Relaxed structures: Im-3m Fe(111) on P4/mmm MnIr(110)

2 cells of Fe(111) on 2 of MnIr(110), with [10-1] along [1-10]; the film is strained by +2.9% and −4.4% in the plane and +0.8% along its normal. The learned potential PET-MAD placed the film on the substrate, for up to three pairs of terminations. DFT then relaxed up to 6 Å on each side of the interface, with the rest of the substrate held and the rest of the film rigid, and the same atoms of each slab alone.

The interface (Fe28Ir12Mn12), relaxed in r2SCAN+rVV10:
52
Lattice="0 3.8584 0 -7.1964 0 0 0 0 35.84" pbc="T T F"
Ir -5.397 0 6.859
Ir -1.799 0 6.859
Mn -3.598 1.929 6.859
Mn 0 1.929 6.859
Mn -3.598 0 8.789
Mn 0 0 8.789
Ir -5.397 1.929 8.789
Ir -1.799 1.929 8.789
Ir -5.397 0 10.718
Ir -1.799 0 10.718
Mn -3.598 1.929 10.718
Mn 0 1.929 10.718
Mn -3.597 0.002 12.648
Mn -7.195 3.856 12.647
Ir -5.397 1.937 12.65
Ir -1.799 1.922 12.65
Ir -5.397 0.007 14.608
Mn -7.196 1.912 14.569
Mn -3.597 1.946 14.572
Ir -1.8 3.851 14.607
Mn -3.595 0.142 16.424
Mn -7.196 3.719 16.42
Ir -5.387 1.925 16.59
Ir -1.784 1.933 16.588
Fe -7.15 1.284 18.29
Fe -3.558 2.556 18.281
Fe -4.843 0.753 18.897
Fe -1.245 3.087 18.896
Fe -2.464 0.987 19.756
Fe -6.063 2.855 19.757
Fe -0.103 0.962 20.668
Fe -3.701 2.878 20.665
Fe -4.933 0.938 21.444
Fe -1.335 2.902 21.444
Fe -2.559 0.966 22.286
Fe -6.157 2.875 22.287
Fe -0.192 0.952 23.129
Fe -3.79 2.889 23.128
Fe -5.016 0.956 23.937
Fe -1.417 2.885 23.937
Fe -2.617 0.956 24.768
Fe -6.215 2.885 24.768
Fe -0.218 0.956 25.599
Fe -3.816 2.885 25.599
Fe -5.016 0.956 26.431
Fe -1.417 2.885 26.431
Fe -2.617 0.956 27.262
Fe -6.215 2.885 27.262
Fe -0.218 0.956 28.093
Fe -3.816 2.885 28.093
Fe -5.016 0.956 28.924
Fe -1.417 2.885 28.924

The strained slab of Im-3m Fe(111) alone (Fe28), relaxed in r2SCAN+rVV10:
28
Lattice="0 3.8584 0 -7.1964 0 0 0 0 24" pbc="T T F"
Fe -6.979 0.957 6.744
Fe -3.385 2.886 6.74
Fe -4.638 0.957 7.534
Fe -1.044 2.886 7.532
Fe -2.291 0.957 8.183
Fe -5.892 2.886 8.182
Fe -7.105 0.957 9.12
Fe -3.507 2.886 9.118
Fe -4.731 0.957 9.956
Fe -1.134 2.886 9.955
Fe -2.358 0.957 10.766
Fe -5.955 2.886 10.766
Fe -7.181 0.956 11.605
Fe -3.582 2.886 11.605
Fe -4.805 0.956 12.415
Fe -1.207 2.886 12.415
Fe -2.407 0.956 13.247
Fe -6.005 2.886 13.247
Fe -0.008 0.956 14.078
Fe -3.606 2.886 14.078
Fe -4.805 0.956 14.909
Fe -1.207 2.886 14.909
Fe -2.407 0.956 15.74
Fe -6.005 2.886 15.74
Fe -0.008 0.956 16.571
Fe -3.606 2.886 16.571
Fe -4.805 0.956 17.402
Fe -1.207 2.886 17.402
